Relaxed crystal structures

YRhO3 (Pnma), relaxed in HSE06:
{"group": "Pnma", "cell": {"a": 5.688, "b": 7.578, "c": 5.233}, "sites": [["Y", "4c", 0.0801, 0.25, 0.4727], ["Rh", "4a", 0, 0, 0], ["O", "4c", 0.4501, 0.25, 0.6284], ["O", "8d", 0.1919, 0.5616, 0.6812]]}

YTaO4 (P2/c), relaxed in HSE06:
{"group": "P2/c", "cell": {"a": 5.11, "b": 5.477, "c": 5.291, "beta": 96.49}, "sites": [["Y", "2e", 0, 0.2313, 0.25], ["Ta", "2f", 0.5, 0.6921, 0.25], ["O", "4g", 0.2503, 0.0879, 0.6007], ["O", "4g", 0.2706, 0.4343, 0.9978]]}

Y2TiO5 (Pnma), relaxed in HSE06:
{"group": "Pnma", "cell": {"a": 10.329, "b": 3.679, "c": 11.215}, "sites": [["Y", "4c", 0.1155, 0.25, 0.223], ["Y", "4c", 0.1362, 0.25, 0.5561], ["Ti", "4c", 0.1744, 0.25, 0.8803], ["O", "4c", 0.0081, 0.25, 0.8453], ["O", "4c", 0.225, 0.25, 0.0422], ["O", "4c", 0.2571, 0.25, 0.7298], ["O", "4c", 0.2649, 0.25, 0.3832], ["O", "4c", 0.4944, 0.25, 0.105]]}

Y4Zr3O12 (P-1), relaxed in HSE06:
{"group": "P-1", "cell": {"a": 6.298, "b": 6.353, "c": 6.544, "alpha": 99.92, "beta": 98.44, "gamma": 99.63}, "sites": [["Y", "2i", 0.3029, 0.1344, 0.6098], ["Y", "2i", 0.3869, 0.6999, 0.8662], ["Zr", "1a", 0, 0, 0], ["Zr", "2i", 0.1519, 0.6023, 0.3312], ["O", "2i", 0.0215, 0.6794, 0.8803], ["O", "2i", 0.079, 0.9113, 0.3037], ["O", "2i", 0.1713, 0.4303, 0.5752], ["O", "2i", 0.3134, 0.066, 0.9404], ["O", "2i", 0.4106, 0.8113, 0.5656], ["O", "2i", 0.4134, 0.5846, 0.1797]]}

Y4Zr3O12 (P1), relaxed in HSE06:
{"group": "P1", "cell": {"a": 6.353, "b": 6.376, "c": 6.381, "alpha": 98.87, "beta": 99.69, "gamma": 99.26}, "sites": [["Zr", "1a", 0, 0, 0], ["Y", "1a", 0.3094, 0.138, 0.6124], ["Y", "1a", 0.1444, 0.6068, 0.3145], ["Y", "1a", 0.6111, 0.3081, 0.1407], ["Y", "1a", 0.7023, 0.8632, 0.3936], ["Zr", "1a", 0.8621, 0.3937, 0.6924], ["Zr", "1a", 0.3901, 0.6977, 0.8641], ["O", "1a", 0.3204, 0.0581, 0.9471], ["O", "1a", 0.0762, 0.9435, 0.3133], ["O", "1a", 0.9492, 0.3127, 0.0787], ["O", "1a", 0.6837, 0.908, 0.0388], ["O", "1a", 0.9305, 0.08, 0.6899], ["O", "1a", 0.0575, 0.6814, 0.9087], ["O", "1a", 0.1815, 0.439, 0.6111], ["O", "1a", 0.4297, 0.5897, 0.1648], ["O", "1a", 0.5968, 0.1842, 0.4426], ["O", "1a", 0.8259, 0.5648, 0.4388], ["O", "1a", 0.5883, 0.4399, 0.8202], ["O", "1a", 0.4249, 0.8135, 0.5861]]}
